Relaxed structures: P-3m1 Ag2F(10-10) on F-43m ZnSe(110)

4 cells of Ag2F(10-10) on 3 of ZnSe(110), with [0001] along [001]; the film is strained by +0.8% and −1.2% in the plane and +0.7% along its normal. The learned potential PET-MAD placed the film on the substrate, for up to three pairs of terminations. DFT then relaxed up to 6 Å on each side of the interface, with the rest of the substrate held and the rest of the film rigid, and the same atoms of each slab alone.

The interface (40 Ag, 20 F, 30 Se and 30 Zn atoms), relaxed in r2SCAN+rVV10:
120
Lattice="0 5.6447 0 -11.9743 0 0 0 0 44.8" pbc="T T F"
Se -7.986 4.357 6.613
Se -3.995 4.357 6.613
Se -0.003 4.357 6.613
Zn -9.983 3.236 7.246
Zn -5.992 3.236 7.246
Zn -2 3.236 7.246
Zn -7.982 5.633 8.682
Zn -3.991 5.633 8.682
Zn 0.001 5.633 8.682
Se -9.979 1.408 8.783
Se -5.988 1.408 8.783
Se -1.996 1.408 8.783
Se -7.982 4.252 10.738
Se -3.991 4.252 10.738
Se 0 4.252 10.738
Zn -9.977 2.833 10.782
Zn -5.986 2.833 10.782
Zn -1.994 2.833 10.782
Zn -7.983 0 12.752
Zn -3.991 0 12.752
Zn 0 0 12.752
Se -9.979 1.411 12.752
Se -5.987 1.411 12.752
Se -1.996 1.411 12.752
Zn -9.979 2.822 14.747
Zn -5.987 2.822 14.747
Zn -1.996 2.822 14.747
Se -7.983 4.234 14.747
Se -3.991 4.234 14.747
Se 0 4.234 14.747
Zn -7.983 0 16.743
Zn -3.991 0 16.743
Zn 0 0 16.743
Se -9.979 1.411 16.743
Se -5.987 1.411 16.743
Se -1.996 1.411 16.743
Zn -9.979 2.822 18.739
Zn -5.987 2.822 18.739
Zn -1.996 2.822 18.739
Se -7.983 4.234 18.739
Se -3.991 4.234 18.739
Se 0 4.234 18.739
Zn -11.962 0.001 20.731
Zn -4.005 0.001 20.731
Se -9.969 1.406 20.72
Se -5.998 1.406 20.72
Se -1.996 1.394 20.702
Zn -7.984 5.626 20.77
Zn -1.996 2.859 22.642
Zn -9.939 2.817 22.706
Zn -6.029 2.818 22.704
Se -11.951 4.216 22.713
Se -4.016 4.216 22.713
Se -7.984 4.255 22.819
Zn -11.965 0.096 24.596
Zn -4.003 0.098 24.594
Se -1.996 1.454 24.605
Se -9.916 1.402 24.673
Se -6.053 1.403 24.672
Zn -7.984 5.384 25.037
F -3.676 4.757 26.289
F -0.32 4.755 26.29
F -9.28 4.567 26.398
F -6.688 4.571 26.403
Ag -7.988 2.415 26.556
Ag -11.03 2.709 26.641
Ag -4.947 2.713 26.641
Ag -2.002 2.937 26.716
Ag -2.005 0.417 27.895
Ag -10.969 0.307 27.989
Ag -5.017 0.307 27.983
Ag -7.993 0.183 28.124
Ag -9.472 2.399 28.983
Ag -6.509 2.399 28.983
Ag -3.513 2.452 29.03
Ag -0.497 2.453 29.031
F -2.003 4.297 29.586
F -10.944 4.218 29.661
F -5.036 4.22 29.659
F -7.99 4.141 29.762
Ag -3.504 0.219 30.648
Ag -0.503 0.219 30.649
Ag -9.492 0.216 30.681
Ag -6.489 0.216 30.68
Ag -10.984 2.381 31.53
Ag -7.99 2.369 31.544
Ag -4.997 2.381 31.53
Ag -2.004 2.38 31.525
F -9.487 4.094 32.371
F -6.493 4.094 32.371
F -3.499 4.094 32.371
F -0.506 4.094 32.371
Ag -10.983 0.181 33.235
Ag -7.99 0.181 33.235
Ag -4.996 0.181 33.235
Ag -2.003 0.181 33.235
Ag -9.489 2.378 34.109
Ag -6.495 2.378 34.109
Ag -3.502 2.378 34.109
Ag -0.508 2.378 34.109
F -10.981 3.889 35.202
F -7.988 3.889 35.202
F -4.994 3.889 35.202
F -2.001 3.889 35.202
Ag -9.49 0.106 35.684
Ag -6.497 0.106 35.684
Ag -3.503 0.106 35.684
Ag -0.509 0.106 35.684
Ag -10.991 2.07 36.966
Ag -7.997 2.07 36.966
Ag -5.004 2.07 36.966
Ag -2.01 2.07 36.966
Ag -10.986 5.197 37.987
Ag -7.993 5.197 37.987
Ag -4.999 5.197 37.987
Ag -2.006 5.197 37.987
F -9.487 3.439 38.172
F -6.493 3.439 38.172
F -3.5 3.439 38.172
F -0.506 3.439 38.172

The strained slab of P-3m1 Ag2F(10-10) alone (40 Ag and 20 F atoms), relaxed in r2SCAN+rVV10:
60
Lattice="0 5.6447 0 -11.9743 0 0 0 0 25.6" pbc="T T F"
F -9.489 4.773 7.024
F -6.5 4.768 7.025
F -3.506 4.79 6.997
F -0.509 4.784 6.999
Ag -10.993 3.009 7.197
Ag -7.996 2.997 7.198
Ag -4.988 3.01 7.197
Ag -2.01 3.02 7.195
Ag -10.989 0.498 8.228
Ag -7.993 0.49 8.244
Ag -5 0.498 8.229
Ag -2.006 0.505 8.214
Ag -9.494 2.474 9.487
Ag -6.492 2.477 9.486
Ag -3.498 2.474 9.489
Ag -0.513 2.477 9.487
F -10.985 4.333 10.016
F -7.991 4.323 10.028
F -4.997 4.332 10.018
F -2.004 4.342 10.007
Ag -9.485 0.224 11.057
Ag -6.492 0.225 11.055
Ag -3.498 0.224 11.058
Ag -0.504 0.225 11.055
Ag -10.983 2.384 11.952
Ag -7.989 2.384 11.951
Ag -4.995 2.384 11.952
Ag -2.001 2.384 11.953
F -9.48 4.092 12.801
F -6.487 4.092 12.801
F -3.493 4.092 12.801
F -0.5 4.092 12.801
Ag -10.977 0.179 13.664
Ag -7.984 0.179 13.664
Ag -4.99 0.179 13.664
Ag -1.996 0.179 13.664
Ag -9.483 2.377 14.538
Ag -6.489 2.377 14.538
Ag -3.496 2.377 14.538
Ag -0.502 2.377 14.538
F -10.975 3.888 15.631
F -7.981 3.888 15.631
F -4.988 3.888 15.631
F -1.994 3.888 15.631
Ag -9.484 0.105 16.113
Ag -6.49 0.105 16.113
Ag -3.497 0.105 16.113
Ag -0.503 0.105 16.113
Ag -10.985 2.068 17.395
Ag -7.991 2.068 17.395
Ag -4.997 2.068 17.395
Ag -2.004 2.068 17.395
Ag -10.98 5.196 18.417
Ag -7.987 5.196 18.417
Ag -4.993 5.196 18.417
Ag -1.999 5.196 18.417
F -9.481 3.438 18.601
F -6.487 3.438 18.601
F -3.493 3.438 18.601
F -0.5 3.438 18.601
